Relaxed structures from a DFT study of interstitial H near the interface of amorphous ZrO2 on amorphous Al2O3

They can include metastable forms and reference structures, such as a clean host or a free molecule. Learned potentials proposed many of the starting structures, and made any amorphous part.

A periodic cell (Al104HO316Zr80, charge -1), relaxed in HSE06:
501
Lattice="11 11 0 -11 11 0 0 0 23.5601" pbc="T T T"
O 0.695 4.464 0.093
Zr -0.016 6.511 0.118
Al 3.303 18.097 0.098
Al 3.228 7.112 0.186
O 0.741 15.461 0.193
Zr 1.116 9.43 0.327
Zr 0.043 17.494 0.266
Zr 1.114 20.44 0.349
Zr -6.383 13.181 0.422
Zr 4.656 13.196 0.412
O -1.396 3.021 0.519
O 7.098 7.192 0.46
O -3.823 7.275 0.475
O -1.341 14.035 0.531
O 3.715 5.396 0.567
O -8.671 11.111 0.564
O 2.36 11.093 0.566
O 3.759 16.374 0.572
Zr 8.127 12.714 0.806
Zr -2.87 12.807 0.811
Zr -6.537 9.941 1.036
Zr 4.471 9.949 1.049
O 8.79 10.818 0.96
Zr -2.865 8.874 1.135
Zr 7.986 8.87 1.092
O -0.991 19.153 1.137
O 1.537 7.528 1.155
O -0.879 8.202 1.171
O 1.664 18.55 1.3
O -6.619 7.721 1.442
O 4.453 7.748 1.446
O -2.437 10.951 1.438
O -3.521 15.892 1.549
O 0.886 1.903 1.636
O -3.56 4.997 1.572
O -4.713 9.793 1.701
O 0.929 12.885 1.7
Zr 5.446 5.691 1.755
O 6.324 9.842 1.834
Zr -5.649 5.723 1.921
O -5.981 14.62 1.946
O -0.706 5.727 2.034
O -6.632 12.015 2.009
O 4.318 12.02 1.989
O 5.013 14.602 2.012
Zr 0.02 3.757 2.117
O -0.8 16.669 2.124
Zr 0.028 14.729 2.22
O 0.819 9.82 2.3
O 0.697 20.866 2.349
O 6.973 12.463 2.548
O -3.985 12.708 2.601
O -7.72 9.809 2.692
Zr -8.904 11.579 2.737
O 3.399 9.764 2.779
Zr 2.143 11.506 2.768
O 1.629 4.352 2.999
Zr 0.262 7.924 3.019
O 8.477 9.06 3.146
O 1.613 15.319 3.149
Zr -0.426 19.239 3.114
O -2.701 9.006 3.19
O -4.107 17.751 3.192
Zr -2.616 5.37 3.329
Zr -3.69 10.813 3.322
Zr 2.955 18.88 3.255
O 4.338 6.007 3.416
O -4.342 6.643 3.37
Zr -2.644 16.312 3.378
O 3.915 17.083 3.383
O -1.48 3.607 3.559
O 2.075 7.165 3.633
Zr 5.209 13.305 3.569
Zr -5.833 13.447 3.619
O -1.513 14.471 3.591
Zr 3.932 8 3.671
Zr 7.312 10.717 3.688
O 1.161 18.245 3.957
O 9.055 11.77 4.096
O -7.735 12.606 4.087
O -1.433 6.943 4.19
O 3.373 12.479 4.167
O 6.997 14.924 4.182
O -4.062 14.937 4.275
O -10.035 11.793 4.439
O -1.592 17.982 4.372
Zr 2.625 5.143 4.49
O 5.766 9.341 4.474
O -2.108 11.491 4.459
O 1.028 11.661 4.46
O -4.866 9.682 4.551
O 4.495 14.821 4.72
O -6.676 14.901 4.673
Zr 2.765 15.879 4.654
Zr -3.552 7.966 4.815
O 0.182 8.89 4.8
Zr 7.378 7.841 4.921
Zr 8.352 13.522 4.962
O -0.245 20.051 5.044
O -7.482 8.365 5.127
O 6.52 12.338 5.059
Zr -2.658 13.429 5.056
H 5.587 7.013 5.177
O -4.608 12.533 5.164
Zr -0.489 10.734 5.523
Zr 10.379 10.946 5.476
O 1.778 3.543 5.61
O 3.414 8.373 5.625
O 8.208 9.869 5.556
O -3.361 16.893 5.638
O -3.412 6.037 5.695
O 1.875 14.329 5.669
Zr -5.316 16.017 5.83
O 1.337 6.159 5.915
O -2.086 8.997 5.925
Zr -8.7 12.52 5.925
Zr 2.375 12.356 6.007
Zr 5.924 15.738 5.964
Zr -0.051 18.126 6.001
Zr -0.523 7.334 6.144
O 1.661 16.894 6.101
O -1.032 1.979 6.231
Zr -6.232 9.493 6.173
O -0.828 12.871 6.217
O -6.907 11.456 6.276
O -0.717 16.166 6.283
O -0.911 5.278 6.351
O 3.868 5.838 6.389
O 4.193 16.854 6.415
Zr 4.867 9.477 6.471
O 4.196 11.442 6.479
O -4.503 8.384 6.625
O -3.336 3.486 6.665
O 6.613 8.383 6.82
O 1.303 10.842 6.8
O -9.727 10.982 6.771
O -2.929 14.288 6.855
Zr 0.731 4.309 7.139
O -6.051 14.336 7.094
O 4.93 14.289 7.242
Zr 0.812 15.111 7.221
Zr 2.662 7.172 7.316
Zr -5.302 12.458 7.348
O 0.864 8.233 7.437
O 1.165 19.101 7.363
O 9.927 10.479 7.516
O -3.264 11.763 7.464
Zr -2.451 16.227 7.47
Zr -2.532 5.225 7.636
Zr -3.169 9.678 7.602
Zr 7.881 9.807 7.604
O -1.108 10.556 7.584
Zr 5.785 12.486 7.62
Zr 2.927 17.897 7.596
O -1.548 18.298 7.612
O 7.822 11.897 7.747
O -4.56 16.322 7.771
O 1.481 2.446 7.879
O -4.57 5.362 7.944
O -1.731 7.245 7.88
O -7.226 8.741 7.941
O -5.206 10.387 7.93
O 1.719 13.312 7.933
O 3.75 8.795 8.128
O 5.89 10.407 8.097
Zr -1.566 12.715 8.122
Zr -1.343 1.679 8.257
O -0.978 3.805 8.418
O 1.639 5.607 8.396
O -0.847 14.758 8.442
Zr 0.768 20.867 8.386
Zr 0.677 10.004 8.546
O 1.629 16.468 8.504
O -7.063 12.027 8.844
Zr -5.838 15.275 8.947
Zr 5.129 15.309 9.047
O 4.155 12.113 9.117
O -4.86 13.432 9.151
O 6.264 13.542 9.294
O 4.116 17.124 9.431
O 0.029 0.725 9.489
O -2.662 9.327 9.502
O 8.399 9.275 9.489
Zr -6.688 10.075 9.513
O -0.04 11.842 9.498
O -2.409 16.575 9.498
O 3.285 3.662 9.606
O 4.239 6.058 9.606
O -2.469 5.552 9.668
Zr 4.318 10.108 9.707
Zr -8.727 12.842 9.704
O -8.806 10.4 9.763
O 2.195 10.559 9.827
O 3.275 14.689 9.781
Zr 2.241 12.849 9.854
Zr -1.529 18.445 9.873
Zr -1.559 7.448 9.995
O 0.066 19.713 9.979
O -1.958 2.211 10.116
O 0.04 8.753 10.073
O -2.125 13.242 10.052
O -5.245 8.539 10.18
Zr 2.291 5.395 10.346
O 5.77 8.579 10.276
O 2.293 18.418 10.338
O 2.288 7.436 10.39
Zr 2.171 16.358 10.472
O 0.92 3.855 10.643
Zr -1.398 15.064 10.585
Zr -1.368 4.105 10.66
O -5.195 11 10.671
O 0.898 14.726 10.659
O 5.837 11.005 10.863
O -5.324 15.065 11.01
Zr -6.544 7.326 11.114
Zr -5.369 12.952 11.068
Zr 5.512 12.958 11.101
O 5.575 15.117 11.093
O -0.362 17.075 11.063
O -0.44 6.116 11.155
Zr 4.489 7.314 11.174
Zr -3.762 9.661 11.209
Zr 7.331 9.652 11.208
Zr -0.832 11.875 11.427
O -7.279 12.701 11.427
Zr -0.769 0.904 11.454
O -7.344 9.165 11.454
O 3.629 9.189 11.503
O 3.619 12.685 11.542
Zr 1.552 19.978 11.533
O -2.594 7.917 11.63
Zr 1.536 8.947 11.628
O -2.534 18.849 11.57
O 1.326 1.499 11.682
O 1.231 12.45 11.798
O -2.789 11.372 11.917
O 8.275 11.369 11.907
O -2.731 15.516 12.128
O -0.758 2.785 12.246
O -2.748 4.469 12.171
O 3.232 5.896 12.214
O -4.839 6.606 12.218
O 6.182 6.585 12.228
O -0.856 13.758 12.195
O 3.246 16.921 12.208
Al 0.941 3.256 12.341
Al -4.465 4.876 12.285
O -0.082 10.137 12.295
Al -4.453 15.854 12.26
O -0.04 21.138 12.271
Al 0.847 14.203 12.387
Al -0.23 17.301 12.842
Al -0.23 6.297 12.917
Al -8.255 12.255 12.874
O -4.537 13.132 12.913
O 6.428 13.102 12.909
Al 2.669 12.237 12.98
O 1.129 18.477 13.002
Al -3.473 7.39 13.148
O 1.117 7.484 13.067
Al -3.414 18.363 13.113
O -4.081 9.143 13.178
O 7.037 9.115 13.172
O 0.631 15.798 13.235
O 0.664 4.806 13.271
O -8.901 10.513 13.391
O 2.073 10.467 13.426
Al 8.094 12.349 13.485
Al -2.895 12.375 13.502
O 2.21 2.903 13.553
O 2.153 13.912 13.584
O -1.913 6.351 13.71
O -1.884 17.35 13.692
Al 2.75 6.566 13.818
O -6.765 11.659 13.804
O -1.188 11.787 13.843
O 9.828 11.777 13.821
Al 2.735 17.603 13.81
O 4.185 11.668 13.878
O -4.384 4.66 14.043
O -4.368 15.647 14.027
Al -2.6 4.571 14.132
O -7.457 8.206 14.136
O 3.558 8.18 14.122
Al -10.69 10.691 14.063
Al 0.281 10.688 14.061
Al -2.582 15.588 14.122
O -2.368 2.832 14.425
Al -7.44 10.039 14.42
Al 3.556 10.01 14.438
Al 5.602 12.535 14.398
Al -5.39 12.553 14.379
O -2.344 13.857 14.432
O 4.39 5.88 14.666
O -3.982 11.496 14.702
O 7.016 11.467 14.685
O 4.373 16.893 14.673
Al -4.167 9.729 14.849
Al 6.862 9.696 14.84
Al 1.497 4.067 14.86
O -4.239 7.342 14.915
O 6.784 7.34 14.908
Al 1.5 15.078 14.875
O 0.823 1.196 15.103
Al -0.803 2.122 15.081
O 0.83 12.182 15.111
Al -0.798 13.125 15.109
Al 4.915 7.548 15.185
Al -6.105 7.561 15.193
O 1.953 5.808 15.27
Al -5.584 15.636 15.291
Al 5.4 15.645 15.3
O 1.94 16.823 15.261
O -5.835 9.514 15.441
O 5.178 9.498 15.41
O -0.224 9.642 15.397
O -0.199 20.652 15.418
O -0.197 3.82 15.513
O -5.787 13.847 15.528
O 5.221 13.852 15.534
O -0.184 14.823 15.525
O -2.796 9.188 15.824
O 8.217 9.183 15.854
O -2.589 5.212 15.972
O 3.009 10.73 15.975
O -7.97 10.777 15.951
O -2.576 16.212 15.971
Al -2.814 7.315 16.088
Al -2.803 18.312 16.093
O 2.364 3.167 16.182
Al -8.84 12.315 16.234
Al 2.172 12.298 16.247
O 2.371 14.16 16.189
O -1.039 7.085 16.393
O -1.031 18.085 16.408
Al -1.696 10.411 16.545
O -1.423 12.21 16.491
O 9.576 12.209 16.473
Al -0.792 5.175 16.621
Al 9.319 10.412 16.571
Al -0.777 16.184 16.633
Al 0.041 8.458 16.686
Al 0.04 19.465 16.713
O -6.677 7.387 16.86
O 4.343 7.384 16.851
Al 2.208 6.221 17.005
Al 2.225 17.233 17.007
O -5.164 15.876 17.056
O 5.838 15.889 17.059
Al -6.67 10.297 17.17
Al 4.34 10.286 17.164
O 1.61 7.906 17.341
O 5.244 11.753 17.333
Al -5.532 13.427 17.297
Al 5.476 13.421 17.297
O -5.763 11.76 17.376
O 1.603 18.904 17.364
Al -3.379 4.643 17.502
O -3.783 13.838 17.517
O 7.221 13.838 17.535
Al -3.376 15.644 17.501
O 0.671 5.493 17.559
O 0.69 16.494 17.569
O -3.652 7.173 17.682
Al -2.546 12.629 17.75
Al 8.478 12.64 17.746
O -3.642 18.131 17.681
O -0.654 9.706 17.816
O -3.002 10.944 17.825
O 8.012 10.958 17.836
O -8.564 12.516 17.942
O -0.659 20.7 17.858
Al 2.504 3.357 17.971
Al -5.392 7.634 18.009
Al 5.623 7.621 18.005
O 2.451 12.51 17.953
Al 2.524 14.355 17.976
O -1.46 4.336 18.1
O 3.159 5.165 18.067
O -1.439 15.352 18.119
O 3.173 16.164 18.067
O -5.455 9.363 18.212
O 5.559 9.353 18.186
O -8.042 10.038 18.398
O 2.992 10.045 18.416
Al 4.869 4.971 18.623
O -6.63 14.157 18.575
O 4.383 14.15 18.572
Al 4.88 15.973 18.63
Al 2.129 8.636 18.881
Al -4.084 10.181 18.943
Al 6.917 10.179 18.925
Al 2.097 19.637 18.908
O 1.131 3.524 19.139
Al 0.11 5.027 19.239
O -3.414 5.104 19.238
O 1.159 14.529 19.153
Al 0.124 16.025 19.249
O -3.41 16.078 19.244
O -1.879 2.014 19.31
O -1.919 13.027 19.314
O -5.7 6.577 19.361
O 5.292 6.565 19.353
Al -0.321 10.368 19.43
Al -8.359 11.472 19.445
Al -3.007 6.926 19.464
Al 2.667 11.474 19.466
Al -2.996 17.898 19.463
Al -0.368 21.34 19.517
O -1.272 6.796 19.654
O -3.328 8.799 19.747
O 7.664 8.778 19.707
O -1.27 17.783 19.721
Al -2.225 3.801 19.753
O 0.66 8.96 19.827
O -10.179 11.591 19.756
O 0.843 11.614 19.774
Al -2.212 14.801 19.774
O 0.639 19.937 19.888
O 1.106 6.206 20.188
O 3.017 7.894 20.18
O 1.102 17.193 20.228
O 3.014 18.884 20.186
O -4.323 11.389 20.287
O 6.661 11.382 20.26
Al 0.953 2.272 20.379
Al 0.992 13.295 20.41
O -5.689 15.406 20.45
O 5.305 15.417 20.439
O -8.289 12.971 20.46
O 2.745 12.973 20.471
Al -0.01 7.524 20.589
O -1.571 10.768 20.575
Al -7.062 14.186 20.577
Al 3.959 14.194 20.597
O -0.785 4.184 20.727
O 9.413 10.754 20.697
Al 8.242 12.23 20.692
Al -2.769 12.258 20.721
O -0.758 15.151 20.75
Al -0.011 18.504 20.681
O -7.287 10.594 20.76
O 3.717 10.592 20.797
Al 2.679 6.287 21.029
O -3.213 14.015 21.041
O 7.763 14.01 20.982
Al 2.673 17.277 21.046
Al 5.684 6.043 21.18
Al -5.306 6.053 21.169
O -3.746 6.914 21.194
O -3.755 17.886 21.171
O 2.96 4.5 21.347
Al 7.232 8.622 21.414
Al -7.055 8.842 21.386
Al 3.954 8.815 21.404
Al -5.761 11.244 21.437
Al 5.262 11.226 21.448
O 2.965 15.493 21.375
Al -3.757 8.649 21.467
O -5.975 13.187 21.584
O 5.039 13.201 21.629
O -5.356 9.325 21.683
O 5.649 9.317 21.681
Al -4.666 14.424 21.839
O -6.697 6.92 21.944
O 4.303 6.921 21.931
Al 6.364 14.43 21.856
O 0.421 2.372 22.087
O 0.482 13.386 22.128
O -0.003 8.042 22.289
Al -1.494 10.622 22.328
O 8.353 12.071 22.448
O 0.082 19.004 22.396
Al -0.692 3.797 22.542
O -2.533 12.017 22.489
O -4.66 5.043 22.592
O 8.349 9.195 22.608
O -2.608 9.296 22.64
Al 9.382 10.649 22.563
Al -0.632 14.814 22.579
O -4.654 16.026 22.618
O 1.935 6.324 22.669
O 1.949 17.304 22.711
O -1.636 5.428 22.915
O -1.556 16.456 22.944
O -10.919 10.918 23.033
Al 2.469 4.519 23.112
O -7.895 8.885 23.054
O 3.12 8.879 23.081
O 0.051 10.935 23.075
Al 2.494 15.511 23.147
O -5.953 11.301 23.21
O 5.126 11.3 23.238
O -8.242 13.744 23.43
Al 1.255 1.481 23.46
Al -3.286 5.699 23.487
Al 1.297 12.503 23.52
O -4.45 13.634 23.481
O 2.787 13.741 23.46
O 6.581 13.691 23.525
Al -3.232 16.661 23.486
